Relaxed crystal structures

ScTe5 (Cmcm), relaxed in r2SCAN+D4:
{"group": "Cmcm", "cell": {"a": 3.861, "b": 15.401, "c": 13.702}, "sites": [["Sc", "4c", 0, 0.1831, 0.25], ["Te", "4c", 0, 0.8302, 0.25], ["Te", "8f", 0, 0.2889, 0.0673], ["Te", "8f", 0, 0.4376, 0.6511]]}

YTe5 (Cmcm), relaxed in r2SCAN+D4:
{"group": "Cmcm", "cell": {"a": 3.981, "b": 15.984, "c": 13.775}, "sites": [["Y", "4c", 0, 0.1752, 0.25], ["Te", "4c", 0, 0.8244, 0.25], ["Te", "8f", 0, 0.287, 0.0654], ["Te", "8f", 0, 0.45, 0.651]]}

ScSe5 (Cmcm), relaxed in r2SCAN+D4:
{"group": "Cmcm", "cell": {"a": 3.523, "b": 14.403, "c": 12.271}, "sites": [["Sc", "4c", 0, 0.1758, 0.25], ["Se", "4c", 0, 0.8182, 0.25], ["Se", "8f", 0, 0.2826, 0.0635], ["Se", "8f", 0, 0.4487, 0.6556]]}

LaS5 (Cmcm), relaxed in r2SCAN+D4:
{"group": "Cmcm", "cell": {"a": 3.785, "b": 15.733, "c": 9.938}, "sites": [["La", "4c", 0, 0.1212, 0.25], ["S", "4c", 0, 0.7752, 0.25], ["S", "8f", 0, 0.2713, 0.0741], ["S", "8f", 0, 0.4961, 0.6457]]}

YSe5 (Cmcm), relaxed in r2SCAN+D4:
{"group": "Cmcm", "cell": {"a": 3.971, "b": 15.272, "c": 10.991}, "sites": [["Y", "4c", 0, 0.1274, 0.25], ["Se", "4c", 0, 0.7817, 0.25], ["Se", "8f", 0, 0.2724, 0.0755], ["Se", "8f", 0, 0.4762, 0.6401]]}

YSe5 (Cmcm), relaxed in r2SCAN+rVV10:
{"group": "Cmcm", "cell": {"a": 3.968, "b": 15.106, "c": 10.981}, "sites": [["Y", "4c", 0, 0.1283, 0.25], ["Se", "4c", 0, 0.7838, 0.25], ["Se", "8f", 0, 0.274, 0.0748], ["Se", "8f", 0, 0.4767, 0.6399]]}

LaTe5 (Cmcm), relaxed in r2SCAN+D4:
{"group": "Cmcm", "cell": {"a": 4.455, "b": 16.636, "c": 12.407}, "sites": [["La", "4c", 0, 0.1366, 0.25], ["Te", "4c", 0, 0.7938, 0.25], ["Te", "8f", 0, 0.2837, 0.0715], ["Te", "8f", 0, 0.4736, 0.6378]]}

ScSe5 (Cmcm), relaxed in LDA:
{"group": "Cmcm", "cell": {"a": 3.453, "b": 13.907, "c": 11.992}, "sites": [["Sc", "4c", 0, 0.1789, 0.25], ["Se", "4c", 0, 0.826, 0.25], ["Se", "8f", 0, 0.2867, 0.0643], ["Se", "8f", 0, 0.4467, 0.6534]]}
